Relaxed structures: I4/mcm Nb5Ge3(211) on Fm-3m Cu(100)

1 cell of Nb5Ge3(211) on 12 of Cu(100), with [1-1-1] along [011]; the film is strained by −0.7% and −1.1% in the plane and +0.9% along its normal. The learned potential PET-MAD placed the film on the substrate, for up to three pairs of terminations. DFT then relaxed up to 6 Å on each side of the interface, with the rest of the substrate held and the rest of the film rigid, and the same atoms of each slab alone.

The interface (84 Cu, 24 Ge and 40 Nb atoms), relaxed in r2SCAN+rVV10:
148
Lattice="-7.5718 0 0 -2.5239 -10.0957 0 0 0 38.4" pbc="T T F"
Cu -7.572 -7.573 6.799
Cu -5.048 -7.573 6.799
Cu -2.524 -7.573 6.799
Cu -7.572 -5.049 6.799
Cu -5.048 -5.049 6.799
Cu -2.524 -5.049 6.799
Cu -7.572 -2.525 6.799
Cu -5.048 -2.525 6.799
Cu -2.524 -2.525 6.799
Cu -5.048 -0.001 6.799
Cu -2.524 -0.001 6.799
Cu 0 -0.001 6.799
Cu -8.834 -8.835 8.517
Cu -6.311 -8.835 8.517
Cu -3.787 -8.835 8.517
Cu -8.834 -6.311 8.517
Cu -6.311 -6.311 8.517
Cu -3.787 -6.311 8.517
Cu -6.311 -3.787 8.517
Cu -3.787 -3.787 8.517
Cu -1.263 -3.787 8.517
Cu -6.311 -1.263 8.517
Cu -3.787 -1.263 8.517
Cu -1.263 -1.263 8.517
Cu -7.571 -7.571 10.294
Cu -5.047 -7.571 10.294
Cu -2.523 -7.571 10.294
Cu -7.571 -5.047 10.294
Cu -5.047 -5.047 10.294
Cu -2.523 -5.047 10.294
Cu -7.571 -2.523 10.294
Cu -5.047 -2.523 10.294
Cu -2.523 -2.523 10.294
Cu -5.047 0.001 10.294
Cu -2.523 0.001 10.294
Cu 0.001 0.001 10.294
Cu -8.834 -8.834 12.048
Cu -6.31 -8.834 12.048
Cu -3.786 -8.834 12.048
Cu -8.834 -6.31 12.048
Cu -6.31 -6.31 12.048
Cu -3.786 -6.31 12.048
Cu -6.31 -3.786 12.048
Cu -3.786 -3.786 12.048
Cu -1.262 -3.786 12.048
Cu -6.31 -1.262 12.048
Cu -3.786 -1.262 12.048
Cu -1.262 -1.262 12.048
Cu -7.562 -7.555 13.83
Cu -2.523 -7.561 13.838
Cu -5.051 -7.543 13.844
Cu -2.524 -5.053 13.823
Cu -7.561 -5.048 13.85
Cu -5.051 -5.048 13.843
Cu -7.562 -2.522 13.847
Cu -5.056 -2.525 13.821
Cu -2.535 -2.523 13.794
Cu -7.562 -0.01 13.813
Cu -5.043 0 13.812
Cu -2.54 -0.001 13.818
Cu -3.777 -8.844 15.549
Cu -1.3 -1.278 15.543
Cu -8.804 -8.831 15.584
Cu -6.322 -8.846 15.582
Cu -8.828 -6.314 15.613
Cu -3.778 -6.274 15.649
Cu -3.777 -3.755 15.595
Cu -1.307 -3.777 15.595
Cu -6.285 -3.748 15.626
Cu -3.827 -1.298 15.621
Cu -6.262 -1.23 15.63
Cu -6.294 -6.276 15.709
Cu -2.532 -10.032 17.27
Cu -5.018 -7.715 17.279
Cu -7.564 -2.504 17.254
Cu -2.582 -0.1 17.334
Cu -2.432 -7.645 17.404
Cu -7.652 -4.98 17.37
Cu -2.458 -5.029 17.435
Cu -7.489 -9.994 17.485
Cu -7.623 -7.606 17.455
Cu -4.971 -4.72 17.457
Cu -2.682 -2.618 17.482
Cu -5.111 -2.337 17.78
Ge -3.676 -6.387 18.945
Ge -1.192 -1.376 18.927
Nb -6.236 -6.241 19.072
Nb -4.196 -8.968 19.526
Nb -6.371 -0.44 19.536
Nb -7.049 -3.556 19.631
Nb -3.679 -1.203 20.002
Nb -8.958 -5.881 20.182
Nb -4.416 -4.235 20.295
Nb -6.972 -8.285 20.482
Ge -1.972 -3.256 20.489
Ge -9.69 -8.555 21.075
Nb -4.256 -6.992 21.515
Ge -6.653 -5.794 21.615
Ge -5.771 -2.346 21.596
Nb -0.632 -1.167 21.603
Ge -5.241 -9.673 22.052
Ge -2.806 -4.883 22.339
Nb -7.854 -9.902 22.359
Nb -7.983 -3.801 22.766
Nb -3.357 -2.305 22.777
Nb -8.812 -6.952 22.999
Nb -5.248 -4.498 23.483
Nb -3.119 -9.182 23.686
Nb -6.105 -7.676 23.715
Ge -3.661 -6.571 24.105
Nb -6.182 -1.527 24.089
Ge -1.26 -1.824 24.383
Ge -8.29 -9.125 24.931
Nb -3.382 -0.284 24.889
Ge -7.456 -5.731 24.97
Nb -2.268 -4.477 25.007
Ge -4.389 -2.936 25.514
Ge -4.515 -8.274 25.804
Nb -7.038 -3.219 25.813
Nb -2.081 -7.2 26.206
Nb -5.064 -5.68 26.226
Nb -0.4 -0.261 26.422
Nb -6.956 -7.879 26.88
Nb -2.261 -2.473 27.084
Nb -5.274 -0.971 27.121
Ge -5.378 -9.971 27.482
Nb -7.889 -4.939 27.532
Ge -2.958 -5.215 27.836
Ge -9.151 -9.173 28.419
Nb -3.953 -7.843 28.425
Nb -5.086 -3.699 28.366
Ge -7.454 -2.448 28.384
Ge -6.073 -6.305 28.913
Ge -3.692 -1.644 29.196
Nb -8.752 -6.702 29.254
Nb -6.714 -9.085 29.641
Nb -1.276 -0.461 29.55
Nb -2.09 -3.678 29.877
Nb -6.057 -1.187 30.298
Nb -3.949 -5.854 30.542
Nb -6.934 -4.367 30.552
Nb -9.447 -8.488 31.032
Ge -4.538 -8.466 31.153
Ge -4.503 -3.264 31.17
Nb -6.841 -7.093 31.46
Ge -0.637 -2.147 31.617
Nb -2.953 -0.898 31.571
Ge -1.514 -5.73 31.702

The strained slab of I4/mcm Nb5Ge3(211) alone (24 Ge and 40 Nb atoms), relaxed in r2SCAN+rVV10:
64
Lattice="-7.5718 0 0 -2.5239 -10.0957 0 0 0 25.92" pbc="T T F"
Ge -3.64 -6.439 6.505
Ge -1.114 -1.379 6.486
Nb -6.223 -6.201 6.708
Nb -4.327 -8.983 7.205
Nb -6.328 -0.488 7.274
Nb -7.114 -3.6 7.428
Nb -1.471 -5.851 7.94
Nb -3.604 -1.121 7.884
Ge -2.046 -3.242 8.007
Nb -4.458 -4.381 8.056
Nb -6.928 -8.221 8.23
Ge -2.14 -8.55 8.685
Nb -4.27 -6.996 9.207
Ge -6.669 -5.771 9.267
Ge -5.745 -2.335 9.274
Nb -0.615 -1.13 9.264
Ge -5.236 -9.633 9.824
Nb -7.882 -9.88 10.053
Ge -2.807 -4.872 10.063
Nb -8.004 -3.763 10.415
Nb -3.345 -2.308 10.482
Nb -8.816 -6.96 10.68
Nb -5.261 -4.498 11.182
Nb -3.108 -9.174 11.393
Nb -6.114 -7.648 11.429
Ge -3.661 -6.565 11.802
Nb -6.187 -1.521 11.781
Ge -1.268 -1.813 12.087
Ge -8.298 -9.114 12.635
Nb -3.39 -0.273 12.593
Ge -7.464 -5.72 12.674
Nb -2.276 -4.465 12.71
Ge -4.397 -2.925 13.218
Ge -4.523 -8.263 13.507
Nb -7.046 -3.208 13.517
Nb -2.089 -7.189 13.91
Nb -5.072 -5.669 13.93
Nb -0.408 -0.25 14.125
Nb -6.963 -7.868 14.583
Nb -2.269 -2.462 14.788
Nb -5.282 -0.96 14.824
Ge -5.386 -9.96 15.185
Nb -7.897 -4.928 15.236
Ge -2.966 -5.204 15.54
Ge -9.159 -9.162 16.123
Nb -3.961 -7.832 16.128
Nb -5.093 -3.688 16.07
Ge -7.462 -2.437 16.087
Ge -6.081 -6.294 16.617
Ge -3.699 -1.633 16.899
Nb -8.76 -6.691 16.958
Nb -6.722 -9.073 17.345
Nb -1.284 -0.45 17.254
Nb -2.098 -3.667 17.58
Nb -6.064 -1.176 18.002
Nb -3.956 -5.843 18.245
Nb -6.942 -4.355 18.256
Nb -9.454 -8.477 18.735
Ge -4.545 -8.455 18.856
Ge -4.511 -3.253 18.873
Nb -6.849 -7.082 19.163
Ge -0.645 -2.136 19.32
Nb -2.961 -0.887 19.274
Ge -1.522 -5.718 19.406

The interface (84 Cu, 24 Ge and 40 Nb atoms), relaxed in r2SCAN+rVV10:
148
Lattice="-7.5718 0 0 -2.5239 -10.0957 0 0 0 38.4" pbc="T T F"
Cu -7.572 -7.573 6.62
Cu -5.048 -7.573 6.62
Cu -2.524 -7.573 6.62
Cu -7.572 -5.049 6.62
Cu -5.048 -5.049 6.62
Cu -2.524 -5.049 6.62
Cu -7.572 -2.525 6.62
Cu -5.048 -2.525 6.62
Cu -2.524 -2.525 6.62
Cu -5.048 -0.001 6.62
Cu -2.524 -0.001 6.62
Cu 0 -0.001 6.62
Cu -8.834 -8.835 8.338
Cu -6.311 -8.835 8.338
Cu -3.787 -8.835 8.338
Cu -8.834 -6.311 8.338
Cu -6.311 -6.311 8.338
Cu -3.787 -6.311 8.338
Cu -6.311 -3.787 8.338
Cu -3.787 -3.787 8.338
Cu -1.263 -3.787 8.338
Cu -6.311 -1.263 8.338
Cu -3.787 -1.263 8.338
Cu -1.263 -1.263 8.338
Cu -7.571 -7.571 10.116
Cu -5.047 -7.571 10.116
Cu -2.523 -7.571 10.116
Cu -7.571 -5.047 10.116
Cu -5.047 -5.047 10.116
Cu -2.523 -5.047 10.116
Cu -7.571 -2.523 10.116
Cu -5.047 -2.523 10.116
Cu -2.523 -2.523 10.116
Cu -5.047 0.001 10.116
Cu -2.523 0.001 10.116
Cu 0.001 0.001 10.116
Cu -8.834 -8.834 11.869
Cu -6.31 -8.834 11.869
Cu -3.786 -8.834 11.869
Cu -8.834 -6.31 11.869
Cu -6.31 -6.31 11.869
Cu -3.786 -6.31 11.869
Cu -6.31 -3.786 11.869
Cu -3.786 -3.786 11.869
Cu -1.262 -3.786 11.869
Cu -6.31 -1.262 11.869
Cu -3.786 -1.262 11.869
Cu -1.262 -1.262 11.869
Cu -7.591 -7.59 13.611
Cu -5.049 -7.598 13.641
Cu -2.543 -7.624 13.623
Cu -7.553 -2.488 13.644
Cu -2.515 -2.466 13.63
Cu -7.588 -5.02 13.663
Cu -5.029 -5.027 13.681
Cu -2.534 -5.038 13.667
Cu -5.02 -2.49 13.667
Cu -5.055 -0.018 13.661
Cu -2.519 -0.016 13.668
Cu -0.004 -0.016 13.658
Cu -8.882 -6.398 15.345
Cu -6.332 -6.344 15.346
Cu -6.37 -8.848 15.388
Cu -3.767 -6.412 15.385
Cu -6.288 -3.678 15.384
Cu -3.699 -3.654 15.447
Cu -1.309 -3.664 15.377
Cu -8.861 -8.874 15.455
Cu -3.831 -8.93 15.491
Cu -6.265 -1.227 15.528
Cu -3.713 -1.202 15.55
Cu -1.205 -1.244 15.55
Cu -7.654 -5 16.832
Cu -4.959 -4.974 16.892
Cu -5.241 -7.681 17.101
Cu -2.451 -5.145 17.148
Cu -7.39 -10.012 17.296
Cu -2.568 -7.768 17.251
Cu -7.677 -7.431 17.268
Cu -7.482 -2.57 17.345
Cu -5.046 -2.45 17.359
Cu -2.454 -2.317 17.433
Cu -7.535 -0.136 17.404
Cu -4.915 -10.005 17.941
Ge -3.995 -6.522 18.662
Nb -6.401 -5.396 18.881
Ge -8.68 -8.986 19.016
Ge -1.081 -3.886 19.001
Nb -3.727 -3.82 19.184
Nb -6.242 -8.066 19.642
Nb -9.135 -6.484 19.655
Nb -4.459 -1.03 19.73
Nb -3.546 -8.747 20.27
Nb -1.812 -1.753 20.443
Nb -6.416 -3.273 20.545
Ge -6.949 -0.704 20.664
Nb -4.444 -5.633 21.017
Ge -7.104 -6.129 21.358
Nb -1.657 -4.461 21.684
Ge -5.713 -9.968 21.786
Nb -8.132 -8.755 21.785
Ge -4.014 -3.135 21.759
Ge -2.622 -7.147 22.283
Nb -5.244 -7.449 22.647
Ge -7.83 -2.342 22.591
Nb -3.298 -9.872 23
Nb -5.415 -1.271 22.988
Nb -6.231 -4.42 23.253
Nb -2.665 -1.986 23.722
Nb -8.107 -6.679 23.921
Nb -3.5 -5.155 23.936
Nb -6.131 -9.121 24.319
Ge -1.084 -4.069 24.326
Ge -8.779 -9.406 24.619
Nb -3.329 -7.866 25.125
Ge -5.713 -6.611 25.168
Ge -4.879 -3.218 25.206
Nb -7.263 -1.963 25.243
Ge -1.813 -0.422 25.75
Ge -1.938 -5.761 26.04
Nb -4.461 -0.706 26.049
Nb -7.076 -4.686 26.442
Nb -2.487 -3.167 26.462
Nb -7.922 -7.86 26.662
Nb -4.372 -5.379 27.11
Nb -9.829 -10.043 27.359
Nb -5.181 -8.573 27.419
Ge -2.791 -7.477 27.741
Nb -5.321 -2.419 27.745
Ge -7.959 -2.695 28.042
Ge -7.444 -10.037 28.65
Ge -6.563 -6.634 28.611
Nb -1.357 -5.341 28.63
Nb -2.465 -1.113 28.561
Ge -3.472 -3.784 29.091
Nb -6.17 -4.165 29.46
Ge -3.564 -9.143 29.747
Nb -8.749 -7.965 29.81
Nb -4.154 -6.509 29.843
Nb -7.089 -1.176 30.05
Nb -6.041 -8.688 30.443
Nb -1.368 -3.3 30.72
Nb -4.38 -1.881 30.69
Nb -6.912 -5.929 31.212
Ge -1.968 -5.902 31.332
Ge -2.058 -0.785 31.339
Nb -4.266 -4.49 31.655
Ge -6.512 -3.101 31.897

The strained slab of I4/mcm Nb5Ge3(211) alone (24 Ge and 40 Nb atoms), relaxed in r2SCAN+rVV10:
64
Lattice="-7.5718 0 0 -2.5239 -10.0957 0 0 0 26.88" pbc="T T F"
Ge -4.084 -6.697 6.708
Nb -6.349 -5.344 6.948
Ge -1.041 -3.908 7.24
Ge -8.521 -8.985 7.266
Nb -3.647 -3.858 7.447
Nb -6.203 -7.935 7.932
Nb -1.688 -6.5 7.878
Nb -4.567 -1.091 8.186
Nb -3.497 -8.634 8.598
Nb -6.437 -3.309 8.753
Nb -1.87 -1.888 8.808
Ge -7.05 -0.675 8.825
Nb -4.444 -5.636 9.162
Ge -7.123 -6.048 9.513
Ge -5.671 -9.882 9.98
Nb -1.685 -4.468 9.97
Ge -4.059 -3.192 10.03
Nb -8.139 -8.723 10.063
Ge -2.636 -7.094 10.572
Nb -5.273 -7.388 10.874
Ge -7.809 -2.337 10.855
Nb -5.416 -1.23 11.183
Nb -3.293 -9.856 11.27
Nb -6.233 -4.432 11.492
Nb -2.668 -1.974 11.96
Nb -8.107 -6.66 12.177
Nb -3.523 -5.13 12.204
Nb -6.135 -9.104 12.57
Ge -1.088 -4.051 12.577
Ge -8.783 -9.388 12.87
Nb -3.334 -7.848 13.376
Ge -5.718 -6.593 13.418
Ge -4.884 -3.2 13.457
Nb -7.267 -1.945 13.493
Ge -1.817 -0.405 14.001
Ge -1.943 -5.743 14.291
Nb -4.466 -0.688 14.3
Nb -7.081 -4.669 14.693
Nb -2.491 -3.149 14.713
Nb -7.927 -7.842 14.913
Nb -4.376 -5.361 15.361
Nb -9.834 -10.025 15.61
Nb -5.186 -8.556 15.67
Ge -2.795 -7.459 15.992
Nb -5.325 -2.401 15.996
Ge -7.963 -2.678 16.293
Nb -2.469 -1.095 16.812
Ge -7.448 -10.02 16.901
Ge -6.567 -6.616 16.862
Nb -1.362 -5.323 16.881
Ge -3.477 -3.767 17.342
Nb -6.174 -4.147 17.711
Ge -3.569 -9.125 17.997
Nb -8.753 -7.947 18.061
Nb -4.158 -6.491 18.094
Nb -7.093 -1.159 18.301
Nb -6.045 -8.67 18.694
Nb -4.384 -1.863 18.941
Nb -1.372 -3.282 18.97
Nb -6.917 -5.911 19.462
Ge -1.972 -5.884 19.582
Ge -2.062 -0.767 19.59
Nb -4.27 -4.472 19.906
Ge -6.517 -3.083 20.148

The interface (84 Cu, 24 Ge and 40 Nb atoms), relaxed in r2SCAN+rVV10:
148
Lattice="-7.5718 0 0 -2.5239 -10.0957 0 0 0 38.4" pbc="T T F"
Cu -7.572 -7.573 6.667
Cu -5.048 -7.573 6.667
Cu -2.524 -7.573 6.667
Cu -7.572 -5.049 6.667
Cu -5.048 -5.049 6.667
Cu -2.524 -5.049 6.667
Cu -7.572 -2.525 6.667
Cu -5.048 -2.525 6.667
Cu -2.524 -2.525 6.667
Cu -5.048 -0.001 6.667
Cu -2.524 -0.001 6.667
Cu 0 -0.001 6.667
Cu -8.834 -8.835 8.385
Cu -6.311 -8.835 8.385
Cu -3.787 -8.835 8.385
Cu -8.834 -6.311 8.385
Cu -6.311 -6.311 8.385
Cu -3.787 -6.311 8.385
Cu -6.311 -3.787 8.385
Cu -3.787 -3.787 8.385
Cu -1.263 -3.787 8.385
Cu -6.311 -1.263 8.385
Cu -3.787 -1.263 8.385
Cu -1.263 -1.263 8.385
Cu -7.571 -7.571 10.163
Cu -5.047 -7.571 10.163
Cu -2.523 -7.571 10.163
Cu -7.571 -5.047 10.163
Cu -5.047 -5.047 10.163
Cu -2.523 -5.047 10.163
Cu -7.571 -2.523 10.163
Cu -5.047 -2.523 10.163
Cu -2.523 -2.523 10.163
Cu -5.047 0.001 10.163
Cu -2.523 0.001 10.163
Cu 0.001 0.001 10.163
Cu -8.834 -8.834 11.917
Cu -6.31 -8.834 11.917
Cu -3.786 -8.834 11.917
Cu -8.834 -6.31 11.917
Cu -6.31 -6.31 11.917
Cu -3.786 -6.31 11.917
Cu -6.31 -3.786 11.917
Cu -3.786 -3.786 11.917
Cu -1.262 -3.786 11.917
Cu -6.31 -1.262 11.917
Cu -3.786 -1.262 11.917
Cu -1.262 -1.262 11.917
Cu -7.511 -10.081 13.716
Cu -7.57 -7.563 13.707
Cu -5.055 -7.553 13.673
Cu -2.513 -7.573 13.718
Cu -7.618 -5.052 13.706
Cu -2.557 -5.058 13.721
Cu -5.097 -5.037 13.727
Cu -7.579 -2.522 13.68
Cu -5.049 -2.505 13.684
Cu -2.506 -2.538 13.681
Cu -7.521 -0.008 13.695
Cu -2.496 -0.016 13.677
Cu -3.785 -8.894 15.398
Cu -3.837 -3.72 15.45
Cu -8.718 -8.833 15.476
Cu -6.178 -8.742 15.527
Cu -6.414 -6.314 15.52
Cu -3.885 -6.344 15.474
Cu -1.304 -3.799 15.521
Cu -6.434 -3.713 15.477
Cu -6.237 -1.266 15.486
Cu -3.664 -1.251 15.465
Cu -1.184 -1.323 15.498
Cu -8.871 -6.317 15.559
Cu -7.346 -10.028 17.132
Cu -2.558 -7.727 17.071
Cu -5.288 -4.941 17.108
Cu -2.756 -5.014 17.184
Cu -7.51 -0.043 17.156
Cu -5.017 -2.482 17.264
Cu -2.36 -2.547 17.338
Cu -4.869 -10.069 17.357
Cu -7.727 -5.067 17.366
Cu -4.993 -7.414 17.49
Cu -7.44 -2.473 17.544
Cu -7.491 -7.585 17.55
Ge -3.699 -1.513 19.003
Nb -1.878 -6.475 19.1
Ge -4.358 -5.173 19.155
Nb -6.086 -0.267 19.246
Ge -3.317 -8.821 19.322
Ge -8.294 -3.953 19.445
Nb -5.992 -8.862 19.573
Nb -1.194 -1.409 19.942
Nb -5.843 -3.012 20.067
Nb -6.706 -6.128 20.193
Nb -3.061 -3.624 20.836
Nb -8.646 -8.329 21.081
Nb -3.961 -6.857 21.12
Nb -4.05 -0.616 21.408
Ge -1.503 -5.673 21.488
Ge -6.722 -1.065 21.751
Nb -3.782 -9.531 22.168
Ge -6.176 -8.237 22.228
Ge -5.349 -4.896 22.282
Nb -7.687 -3.617 22.303
Ge -2.237 -2.076 22.83
Nb -4.869 -2.378 23.128
Ge -2.374 -7.42 23.183
Nb -7.512 -6.349 23.527
Nb -2.967 -4.827 23.584
Nb -8.355 -9.518 23.75
Nb -4.806 -7.05 24.235
Nb -7.716 -1.631 24.429
Nb -3.128 -0.11 24.446
Ge -3.218 -9.134 24.847
Nb -5.741 -4.09 24.84
Ge -8.389 -4.375 25.14
Nb -2.94 -2.835 25.646
Ge -7.014 -8.283 25.727
Ge -5.324 -1.58 25.688
Nb -1.825 -7.028 25.763
Ge -3.947 -5.487 26.271
Nb -6.595 -5.77 26.57
Ge -1.549 -0.73 26.561
Nb -9.196 -9.748 26.942
Nb -4.629 -8.226 26.963
Nb -7.54 -2.822 27.172
Nb -3.975 -0.338 27.657
Nb -1.877 -5.01 27.88
Nb -4.782 -3.533 27.927
Nb -7.458 -7.505 28.292
Ge -2.411 -2.429 28.279
Ge -2.519 -7.769 28.539
Nb -4.608 -6.179 29.1
Ge -7.037 -4.949 29.058
Ge -6.14 -1.574 29.075
Nb -0.948 -0.289 29.141
Ge -5.614 -8.853 29.661
Nb -8.369 -9.21 30.096
Ge -3.16 -4.067 30.272
Nb -0.76 -2.942 30.295
Nb -3.776 -1.454 30.404
Nb -1.58 -6.167 30.471
Nb -5.644 -3.727 30.924
Nb -6.42 -6.743 31.039
Nb -3.393 -8.426 31.155
Nb -6.561 -1.046 31.624
Ge -4.034 -5.899 31.844
Ge -1.58 -0.856 31.806

The strained slab of I4/mcm Nb5Ge3(211) alone (24 Ge and 40 Nb atoms), relaxed in r2SCAN+rVV10:
64
Lattice="-7.5718 0 0 -2.5239 -10.0957 0 0 0 25.92" pbc="T T F"
Ge -3.628 -1.563 6.5
Ge -4.566 -5.216 6.557
Nb -2.252 -6.431 6.654
Nb -5.884 -0.265 6.763
Ge -3.179 -8.969 7.005
Ge -8.275 -4.035 7.004
Nb -5.815 -8.868 7.202
Nb -5.849 -2.921 7.646
Nb -1.249 -1.489 7.711
Nb -6.702 -6.053 7.935
Nb -3.121 -3.667 8.317
Nb -8.569 -8.317 8.547
Nb -3.955 -6.865 8.676
Ge -1.519 -5.662 9.002
Nb -4.021 -0.594 8.959
Ge -6.695 -0.995 9.298
Nb -3.79 -9.553 9.786
Ge -6.169 -8.243 9.821
Ge -5.31 -4.87 9.868
Nb -7.683 -3.628 9.851
Ge -2.249 -2.113 10.379
Ge -2.345 -7.43 10.72
Nb -4.885 -2.351 10.685
Nb -7.502 -6.34 11.085
Nb -2.94 -4.837 11.144
Nb -8.339 -9.509 11.319
Nb -4.793 -7.044 11.799
Nb -7.703 -1.625 11.993
Nb -3.115 -0.105 12.01
Ge -3.206 -9.128 12.411
Nb -5.729 -4.085 12.404
Ge -8.377 -4.369 12.704
Nb -2.927 -2.829 13.21
Ge -7.001 -8.277 13.291
Nb -1.813 -7.022 13.328
Ge -5.311 -1.575 13.252
Ge -3.934 -5.482 13.835
Nb -6.583 -5.765 14.134
Ge -1.536 -0.724 14.125
Nb -9.183 -9.743 14.506
Nb -4.617 -8.22 14.527
Nb -7.528 -2.817 14.736
Nb -3.962 -0.332 15.221
Nb -1.864 -5.004 15.444
Nb -4.769 -3.528 15.492
Ge -2.398 -2.424 15.843
Nb -7.446 -7.499 15.856
Ge -2.506 -7.764 16.103
Ge -7.024 -4.943 16.622
Ge -6.128 -1.568 16.639
Nb -4.595 -6.174 16.664
Nb -0.935 -0.283 16.705
Ge -5.601 -8.847 17.225
Nb -8.357 -9.204 17.66
Ge -3.148 -4.061 17.836
Nb -0.747 -2.937 17.859
Nb -1.567 -6.162 18.036
Nb -3.763 -1.448 17.969
Nb -5.631 -3.721 18.488
Nb -6.408 -6.737 18.604
Nb -3.381 -8.42 18.719
Nb -6.548 -1.041 19.188
Ge -4.022 -5.893 19.408
Ge -1.567 -0.851 19.37
